Relaxed structures from a DFT study of F on O's site in amorphous In-Ga-Zn oxide (In:Ga:Zn = 3:1:1)

They can include metastable forms and reference structures, such as a clean host or a free molecule. Learned potentials proposed many of the starting structures, and made any amorphous part.

A periodic cell (FGa14In42O97Zn14, charge +1), relaxed in r2SCAN:
168
Lattice="13.0071 0 0 0 13.0071 0 0 0 13.0071" pbc="T T T"
O 3.173 5.803 0.042
O 2.269 8.484 0.026
O 3.62 11.209 0.216
O 11.731 0.763 0.284
O 8.134 8.306 0.254
O 6.373 10.49 0.28
O 10.326 5.722 0.482
Zn 8.318 10.275 0.462
Ga 5.014 5.999 0.556
Ga 11.63 7.06 0.625
Zn 11.476 10.294 0.603
O 6.929 5.479 0.748
Ga 1.798 6.826 0.705
O 8.916 0.559 0.885
Ga 8.076 2.157 0.855
In 3.278 3.446 0.909
In 1.814 10.313 0.938
In 12.676 2.467 0.98
O 1.228 3.826 1.015
O 1.538 12.576 1.246
O 5.405 7.7 1.267
Ga 3.206 0.38 1.397
Ga 5.036 10.958 1.408
O 6.308 2.221 1.472
O 12.055 8.683 1.499
Zn 10.529 0.348 1.949
O 4.512 4.786 2.016
In 7.454 7.275 1.967
O 11.578 11.692 2.103
O 8.651 3.348 2.226
O 4.761 12.653 2.193
F 8.743 11.071 2.281
O 11.771 3.696 2.366
In 6.58 4.168 2.361
In 10.09 5.001 2.44
O 1.805 6.659 2.517
O 3.442 1.977 2.57
O 11.911 6.412 2.658
In 0.433 5.004 2.922
O 1.167 10.107 2.858
O 4.419 10.099 2.887
O 9.143 6.778 3.015
O 0.32 1.565 3.069
In 5.53 1.37 3.247
In 0.475 12.182 3.159
Ga 12.253 8.137 3.258
In 3.517 5.848 3.509
O 6.446 6.011 3.468
O 7.473 9.049 3.509
Zn 10.609 11.025 3.608
O 10.388 1.143 3.73
Ga 2.042 1.789 3.819
O 2.117 4.164 3.839
O 2.323 12.908 3.82
O 7.259 0.346 4.052
In 5.496 8.722 4.148
O 10.962 9.2 4.133
In 7.542 11.242 4.087
In 8.654 2.34 4.199
In 11.849 2.668 4.242
Zn 2.135 9.004 4.166
O 6.571 3.114 4.255
O 3.665 7.782 4.441
In 3.931 11.695 4.37
O 9.947 4.081 4.46
In 9.192 8.134 4.567
O 0.335 8.151 4.816
O 12.251 11.763 4.838
O 12.587 4.599 5.01
O 5.768 10.656 5.15
O 9.338 11.508 5.067
O 4.773 0.6 5.151
In 6.341 5.15 5.327
O 4.242 5.225 5.367
O 2.654 10.439 5.384
Zn 10.825 0.032 5.463
O 1.935 2.083 5.629
Ga 10.894 5.154 5.655
In 12.444 9.927 5.748
O 10.466 6.932 5.765
In 2.126 4.295 5.946
O 6.123 7.416 5.863
O 11.832 1.728 6.099
In 6.804 0.777 6.17
O 8.694 1.668 6.191
O 8.581 9.018 6.433
O 1.986 6.343 6.512
In 3.972 7.049 6.548
In 3.601 1.309 6.797
Ga 0.578 7.409 6.784
O 7.076 4.346 7.018
Zn 5.487 10.667 7.108
Zn 0.404 1.905 7.179
Ga 7.267 7.92 7.206
O 0.722 9.166 7.238
In 9.102 11.14 7.203
O 3.583 3.474 7.305
O 10.459 4.452 7.321
O 11.006 9.997 7.266
In 2.392 10.477 7.437
O 7.054 12.055 7.373
O 10.532 12.75 7.474
In 10.285 1.941 7.601
O 0.831 3.938 7.621
In 10.303 7.957 7.642
O 4.053 12 7.64
O 5.58 1.61 7.707
O 3.759 8.86 7.709
O 12.272 6.827 8.007
O 0.897 11.877 7.999
O 8.471 6.841 8.062
O 5.04 6.169 8.229
O 6.341 9.169 8.242
Zn 11.993 11.61 8.208
O 2.015 1.416 8.265
In 5.427 3.932 8.261
In 12.122 4.589 8.563
In 8.506 4.824 8.559
O 12.056 2.369 8.857
In 2.256 3.343 9.041
In 5.611 12.95 9.016
O 9.321 2.967 9.104
In 4.768 7.897 9.337
O 8.81 10.78 9.273
In 1.827 12.883 9.614
O 10.328 8.378 9.704
Ga 7.217 10.056 9.667
O 6.914 3.978 9.812
O 4.173 3.385 9.913
O 11.942 11.095 10.081
O 5.895 11.216 10.136
O 3.013 6.909 10.155
In 12.13 7.435 10.316
O 3.852 0.187 10.373
O 2.148 10.933 10.448
In 8.18 2.059 10.5
O 11.881 5.387 10.457
Zn 10.251 10.31 10.464
O 0.784 8.62 10.551
O 6.428 1.052 10.668
O 9.872 0.795 10.81
In 11.747 1.676 10.803
O 1.777 4.215 10.829
O 7.311 8.592 10.75
Ga 0.408 10.401 10.835
O 8.888 5.616 10.889
O 0.526 0.633 11.044
In 3.692 5.162 11.068
O 4.288 9.075 11.096
Ga 2.503 8.292 11.209
In 4.115 11.225 11.21
In 4.703 1.948 11.418
In 9.113 7.624 11.433
In 7.042 4.831 11.723
O 5.522 6.426 11.67
Zn 10.38 4.682 11.845
Zn 0.285 4.67 11.892
O 11.827 3.317 12.141
O 11.073 8.008 12.101
O 8.264 3.128 12.305
O 4.889 3.854 12.422
In 6.016 8.527 12.408
Zn 9.821 12.777 12.378
O 9.904 10.831 12.46
O 0.181 10.776 12.647
Zn 0.322 12.77 12.737
O 0.225 6.345 12.912
O 3.36 1.521 12.959

A periodic cell (FGa14In42O97Zn14, charge +1), relaxed in HSE06:
168
Lattice="13.0071 0 0 0 13.0071 0 0 0 13.0071" pbc="T T T"
O 2.251 8.486 0.028
O 3.185 5.821 0.056
O 3.634 11.188 0.201
O 11.775 0.809 0.317
O 8.139 8.281 0.256
O 6.37 10.469 0.271
O 10.353 5.707 0.502
Zn 8.315 10.249 0.456
Ga 5.026 5.984 0.563
Ga 11.636 7.055 0.613
Zn 11.482 10.308 0.607
Ga 1.802 6.824 0.717
O 6.929 5.455 0.754
O 8.936 0.578 0.883
Ga 8.071 2.159 0.862
In 3.288 3.441 0.939
In 1.829 10.328 0.916
In 12.687 2.517 0.981
O 1.255 3.824 1.069
O 1.558 12.581 1.245
O 5.43 7.684 1.259
Ga 3.211 0.396 1.403
Ga 5.046 10.966 1.395
O 6.314 2.212 1.499
O 12.012 8.674 1.501
Zn 10.556 0.38 1.944
O 4.514 4.79 2.037
In 7.459 7.255 1.965
O 11.577 11.701 2.104
O 8.654 3.346 2.228
O 4.761 12.661 2.178
F 8.721 11.062 2.285
O 11.776 3.699 2.385
In 6.583 4.154 2.366
In 10.092 5.001 2.45
O 1.799 6.659 2.521
O 3.433 1.968 2.596
O 11.915 6.399 2.668
O 1.191 10.123 2.825
O 4.463 10.123 2.89
In 0.43 5.009 2.954
O 9.152 6.785 3.006
O 0.318 1.561 3.103
In 0.477 12.166 3.147
In 5.536 1.357 3.26
Ga 12.217 8.121 3.253
In 3.498 5.851 3.51
O 6.501 5.973 3.472
O 7.467 9.038 3.525
Zn 10.602 11.016 3.598
O 10.387 1.154 3.738
Ga 2.035 1.744 3.841
O 2.311 12.879 3.838
O 2.106 4.212 3.88
O 7.244 0.325 4.069
O 10.934 9.187 4.128
In 7.546 11.235 4.1
In 8.655 2.344 4.204
In 5.496 8.742 4.161
Zn 2.128 9.007 4.151
In 11.846 2.667 4.251
O 6.575 3.095 4.254
O 3.679 7.782 4.417
In 3.944 11.695 4.36
O 9.928 4.084 4.461
In 9.169 8.123 4.567
O 0.318 8.164 4.791
O 12.253 11.737 4.824
O 12.55 4.588 5.021
O 9.336 11.496 5.069
O 4.764 0.592 5.153
O 5.782 10.661 5.152
In 6.324 5.139 5.317
O 4.242 5.238 5.361
O 2.709 10.42 5.371
Zn 10.842 0.023 5.454
O 1.964 2.092 5.639
Ga 10.868 5.154 5.656
In 12.4 9.902 5.727
O 10.435 6.929 5.766
O 6.112 7.421 5.858
In 2.155 4.303 5.965
O 11.832 1.73 6.108
In 6.81 0.775 6.175
O 8.695 1.659 6.18
O 8.567 9.004 6.44
O 1.984 6.354 6.497
In 3.969 7.059 6.525
In 3.615 1.324 6.8
Ga 0.585 7.424 6.779
O 7.04 4.354 7.009
Zn 5.518 10.705 7.107
Zn 0.414 1.93 7.178
Ga 7.245 7.916 7.212
O 0.718 9.186 7.19
In 9.108 11.134 7.2
O 3.596 3.482 7.32
O 10.45 4.49 7.339
O 10.994 9.976 7.256
In 2.396 10.481 7.401
O 7.071 12.064 7.372
O 10.545 12.73 7.467
In 10.284 1.898 7.601
O 0.85 3.944 7.635
In 10.275 7.944 7.635
O 5.575 1.592 7.698
O 3.7 8.829 7.71
O 4.059 11.988 7.654
O 12.274 6.844 7.988
O 0.923 11.864 8.014
O 8.449 6.827 8.056
O 5.022 6.19 8.214
Zn 12.014 11.576 8.204
O 2.028 1.422 8.273
In 5.421 3.976 8.28
O 6.312 9.161 8.251
In 12.129 4.601 8.537
In 8.493 4.805 8.513
O 12.025 2.397 8.861
O 9.236 2.919 9.024
In 2.276 3.341 9.045
In 5.594 12.962 9.025
In 4.71 7.901 9.314
O 8.794 10.767 9.255
In 1.838 12.882 9.614
O 10.32 8.364 9.689
Ga 7.2 10.056 9.663
O 6.919 4.029 9.807
O 4.185 3.4 9.922
O 11.946 11.054 10.07
O 5.892 11.231 10.135
O 3.012 6.89 10.187
In 12.125 7.455 10.283
O 3.85 0.187 10.384
O 11.913 5.409 10.423
Zn 10.239 10.306 10.447
In 8.175 2.069 10.498
O 2.145 10.953 10.48
O 6.415 1.082 10.649
O 0.786 8.618 10.554
O 9.885 0.84 10.83
In 11.763 1.694 10.804
O 1.798 4.196 10.829
O 7.336 8.624 10.776
Ga 0.414 10.399 10.844
O 8.906 5.623 10.917
O 0.507 0.614 11.022
In 3.692 5.153 11.1
O 4.285 9.063 11.083
Ga 2.5 8.279 11.223
In 4.115 11.215 11.2
In 4.699 1.957 11.424
In 9.114 7.626 11.429
In 7.065 4.849 11.723
O 5.535 6.411 11.684
Zn 0.295 4.703 11.845
Zn 10.42 4.721 11.842
O 11.855 3.336 12.125
O 11.076 7.973 12.075
O 8.212 3.111 12.3
O 4.86 3.849 12.442
In 6.021 8.509 12.404
Zn 9.79 12.778 12.367
O 9.896 10.833 12.452
O 0.185 10.786 12.65
Zn 0.331 12.786 12.741
O 0.235 6.338 12.925
O 3.377 1.533 12.973

A periodic cell (FGa14In42O97Zn14, charge -1), relaxed in r2SCAN:
168
Lattice="13.0071 0 0 0 13.0071 0 0 0 13.0071" pbc="T T T"
O 11.748 0.797 0.334
O 7.999 8.314 0.283
O 3.461 11.536 0.277
Ga 4.969 5.875 0.441
O 10.357 5.708 0.511
Ga 1.826 6.871 0.642
Zn 11.516 10.393 0.639
O 6.909 5.452 0.713
Ga 11.623 7.088 0.666
Ga 8.086 2.099 0.874
In 3.212 3.416 0.899
O 1.186 3.868 0.943
O 8.919 0.494 0.962
In 12.642 2.521 1.033
Zn 8.631 9.997 1.028
O 5.239 7.592 1.123
In 1.896 10.305 1.054
Ga 3.183 0.295 1.281
Ga 5.04 11.025 1.373
O 1.443 12.603 1.405
O 6.3 2.146 1.452
O 11.967 8.745 1.458
Zn 10.578 0.409 1.978
O 4.474 4.733 1.963
In 7.258 7.244 2.019
F 6.905 11.231 1.999
O 8.653 3.324 2.217
O 11.544 11.722 2.19
In 6.552 4.087 2.303
O 4.669 12.667 2.284
O 11.776 3.795 2.408
In 10.047 5.046 2.465
O 1.849 6.736 2.457
O 3.368 1.943 2.551
O 11.976 6.572 2.673
O 4.111 10.103 2.697
O 1.001 9.891 2.9
In 0.419 5.129 2.983
O 9.075 6.846 2.958
O 8.909 9.979 2.984
O 0.291 1.611 3.1
Ga 12.575 8.338 3.181
In 0.41 12.178 3.241
In 5.501 1.358 3.258
O 6.449 5.828 3.429
In 3.57 5.868 3.46
O 10.416 1.21 3.743
Zn 10.574 10.964 3.672
Ga 2.023 1.706 3.824
O 2.107 4.292 3.834
In 5.565 8.745 3.784
In 7.614 11.355 4.041
O 2.221 12.856 4.009
O 7.309 0.442 4.067
In 8.653 2.346 4.218
Zn 2.235 8.952 4.206
O 11.294 9.246 4.237
In 11.856 2.726 4.273
O 6.558 3.074 4.255
In 3.921 11.678 4.312
O 3.777 7.777 4.404
In 9.444 8.257 4.394
O 9.899 4.138 4.473
O 0.513 8.068 4.895
O 12.56 4.637 5.032
O 5.805 10.641 4.973
O 12.3 11.795 4.958
O 4.787 0.572 5.143
O 9.38 11.678 5.146
In 6.384 5.091 5.326
O 4.275 5.184 5.329
O 2.65 10.435 5.379
Zn 10.851 0.055 5.506
O 1.969 2.12 5.614
Ga 10.879 5.187 5.674
O 10.491 6.961 5.727
O 6.22 7.274 5.825
In 12.587 9.94 5.825
In 2.237 4.308 5.94
O 11.849 1.744 6.119
In 6.845 0.782 6.175
O 8.733 1.697 6.233
O 8.649 9.041 6.249
In 4.099 7.054 6.471
O 2.112 6.323 6.609
In 3.611 1.241 6.781
Ga 0.674 7.38 6.769
O 7.119 4.294 7.033
Zn 5.527 10.591 6.994
Ga 7.392 7.899 7.058
Zn 0.441 1.903 7.163
In 9.146 11.148 7.213
O 3.625 3.404 7.304
O 10.489 4.454 7.342
O 0.806 9.13 7.318
O 11.057 10.003 7.297
O 7.072 12.011 7.307
In 2.455 10.47 7.446
In 10.326 1.944 7.645
O 0.868 3.909 7.586
In 10.384 7.954 7.61
O 3.897 8.898 7.622
O 4.074 12.004 7.559
O 10.575 12.765 7.572
O 5.608 1.575 7.709
O 8.559 6.836 8.002
O 12.325 6.803 7.975
O 6.457 9.116 8.121
O 0.929 11.805 8.106
O 5.018 6.098 8.225
O 2.025 1.347 8.269
In 5.455 3.892 8.257
Zn 12.011 11.6 8.299
In 12.185 4.594 8.562
In 8.544 4.818 8.556
O 12.098 2.37 8.906
In 2.271 3.283 9.017
In 5.608 12.899 8.983
O 9.379 2.97 9.163
In 4.802 7.856 9.276
O 8.832 10.755 9.29
Ga 7.232 9.988 9.602
O 10.339 8.36 9.691
In 1.89 12.836 9.688
O 6.948 3.93 9.801
O 4.181 3.352 9.909
O 5.863 11.121 9.96
O 2.965 6.921 10.086
O 11.932 11.096 10.191
O 3.906 0.136 10.396
In 12.124 7.427 10.356
In 8.19 2.027 10.498
O 11.898 5.382 10.456
Zn 10.255 10.254 10.5
O 0.744 8.646 10.566
O 2.208 10.896 10.562
O 6.443 1.003 10.659
O 7.275 8.509 10.683
O 1.746 4.203 10.764
O 9.872 0.761 10.89
In 11.755 1.652 10.852
O 8.896 5.606 10.9
Ga 0.439 10.429 10.918
In 3.656 5.169 10.979
O 4.268 9.034 10.968
O 0.539 0.595 11.087
Ga 2.499 8.343 11.128
In 4.27 11.175 11.341
In 4.724 1.929 11.414
In 9.06 7.629 11.44
O 5.506 6.35 11.56
In 7.053 4.796 11.702
Zn 10.431 4.723 11.837
Zn 0.331 4.665 11.947
O 11.005 7.966 12.104
O 11.829 3.323 12.154
O 8.223 3.063 12.318
In 5.954 8.478 12.347
O 4.87 3.851 12.416
Zn 9.708 12.68 12.406
O 9.843 10.768 12.622
O 0.239 10.795 12.735
O 5.8 10.51 12.798
Zn 0.339 12.785 12.813
O 3.321 1.529 12.919
O 0.219 6.411 12.878
O 3.112 5.756 12.963
O 2.304 8.54 12.982

A periodic cell (FGa14In42O97Zn14, charge -1), relaxed in HSE06:
168
Lattice="13.0071 0 0 0 13.0071 0 0 0 13.0071" pbc="T T T"
O 7.994 8.292 0.29
O 3.458 11.5 0.296
O 11.787 0.853 0.378
Ga 4.967 5.865 0.442
O 10.386 5.704 0.541
Zn 11.497 10.414 0.626
O 6.894 5.431 0.721
Ga 1.818 6.858 0.663
Ga 11.634 7.092 0.671
O 1.249 3.783 0.774
Ga 8.075 2.105 0.88
In 3.248 3.367 0.907
O 8.927 0.514 0.958
Zn 8.598 9.99 1.02
In 1.851 10.316 1.017
In 12.66 2.573 1.061
O 5.25 7.581 1.103
Ga 3.192 0.267 1.29
O 11.968 8.765 1.433
Ga 5.038 11.004 1.38
O 1.447 12.6 1.402
O 6.303 2.143 1.486
Zn 10.597 0.436 1.967
O 4.461 4.73 1.972
In 7.245 7.237 2.033
F 6.913 11.249 1.983
O 8.658 3.327 2.216
O 11.542 11.733 2.194
In 6.546 4.079 2.31
O 4.673 12.656 2.292
O 11.841 3.861 2.447
In 10.042 5.046 2.471
O 1.839 6.738 2.474
O 3.366 1.929 2.571
O 11.959 6.632 2.693
O 4.15 10.101 2.728
O 1.003 9.902 2.877
O 9.067 6.838 2.964
O 8.897 9.985 2.985
O 0.291 1.624 3.127
In 0.371 5.249 3.167
Ga 12.566 8.392 3.16
In 0.408 12.165 3.231
In 5.506 1.343 3.271
O 6.477 5.797 3.435
In 3.554 5.862 3.456
O 10.421 1.237 3.739
Zn 10.56 10.962 3.659
Ga 2.022 1.667 3.835
In 5.58 8.746 3.779
O 2.065 4.341 3.867
In 7.619 11.358 4.033
O 2.213 12.825 4.003
O 7.306 0.435 4.083
In 8.651 2.347 4.216
Zn 2.247 8.951 4.194
O 11.271 9.245 4.23
In 11.854 2.74 4.279
O 6.564 3.058 4.255
In 3.936 11.674 4.302
O 3.792 7.762 4.388
In 9.42 8.257 4.389
O 9.893 4.136 4.47
O 0.505 8.079 4.869
O 5.833 10.648 4.963
O 12.312 11.779 4.95
O 4.783 0.559 5.142
O 12.509 4.652 5.087
O 9.38 11.68 5.14
In 6.37 5.083 5.323
O 4.272 5.175 5.316
O 2.702 10.421 5.368
Zn 10.866 0.054 5.492
O 2.008 2.118 5.613
Ga 10.823 5.195 5.695
O 10.444 6.966 5.732
In 12.553 9.922 5.811
O 6.213 7.245 5.851
In 2.283 4.301 5.957
O 11.853 1.754 6.12
In 6.862 0.784 6.183
O 8.743 1.696 6.22
O 8.627 9.038 6.245
In 4.096 7.05 6.452
O 2.107 6.324 6.567
In 3.634 1.241 6.784
Ga 0.68 7.388 6.751
O 7.092 4.299 7.031
Zn 5.579 10.642 6.973
Ga 7.377 7.901 7.069
Zn 0.457 1.923 7.152
In 9.156 11.141 7.197
O 3.651 3.395 7.314
O 0.802 9.144 7.271
O 11.047 9.983 7.287
O 7.102 12.024 7.304
O 10.478 4.489 7.373
In 2.466 10.462 7.414
In 10.332 1.912 7.644
O 0.89 3.904 7.586
In 10.374 7.938 7.613
O 3.824 8.841 7.63
O 4.097 11.979 7.561
O 10.591 12.75 7.557
O 5.61 1.548 7.701
O 12.329 6.808 7.938
O 8.546 6.834 8.009
O 6.419 9.117 8.12
O 0.964 11.784 8.124
O 4.979 6.098 8.223
O 2.043 1.34 8.266
In 5.456 3.926 8.28
Zn 12.035 11.583 8.287
In 12.206 4.607 8.542
In 8.535 4.807 8.524
O 12.07 2.395 8.908
In 2.296 3.27 9.007
In 5.598 12.896 8.992
O 9.304 2.927 9.091
In 4.726 7.847 9.26
O 8.818 10.727 9.255
Ga 7.213 9.981 9.594
O 10.355 8.341 9.686
In 1.897 12.835 9.694
O 6.956 3.979 9.802
O 4.193 3.35 9.915
O 5.876 11.138 9.985
O 2.956 6.907 10.123
O 11.935 11.073 10.17
O 3.909 0.124 10.398
O 11.928 5.396 10.427
In 12.131 7.428 10.362
Zn 10.254 10.243 10.449
In 8.188 2.038 10.499
O 6.441 1.025 10.633
O 0.745 8.646 10.574
O 2.202 10.921 10.602
O 1.752 4.227 10.702
O 7.301 8.531 10.704
O 9.882 0.799 10.91
In 11.763 1.685 10.858
O 8.913 5.617 10.938
Ga 0.44 10.431 10.912
In 3.649 5.155 11.002
O 4.258 9.025 10.963
O 0.521 0.596 11.065
Ga 2.492 8.325 11.159
In 4.732 1.924 11.409
In 4.268 11.162 11.351
In 9.061 7.634 11.45
O 5.512 6.326 11.564
In 7.076 4.818 11.706
Zn 10.489 4.777 11.836
Zn 0.393 4.629 11.975
O 11.002 7.937 12.098
O 11.832 3.338 12.153
O 8.155 3.044 12.315
In 5.957 8.46 12.338
O 4.825 3.834 12.427
Zn 9.66 12.68 12.393
O 9.82 10.774 12.618
O 0.215 10.822 12.719
O 5.783 10.483 12.803
Zn 0.336 12.817 12.812
O 3.391 1.481 12.936
O 0.221 6.398 12.895
O 3.12 5.792 12.962
O 2.27 8.539 12.999
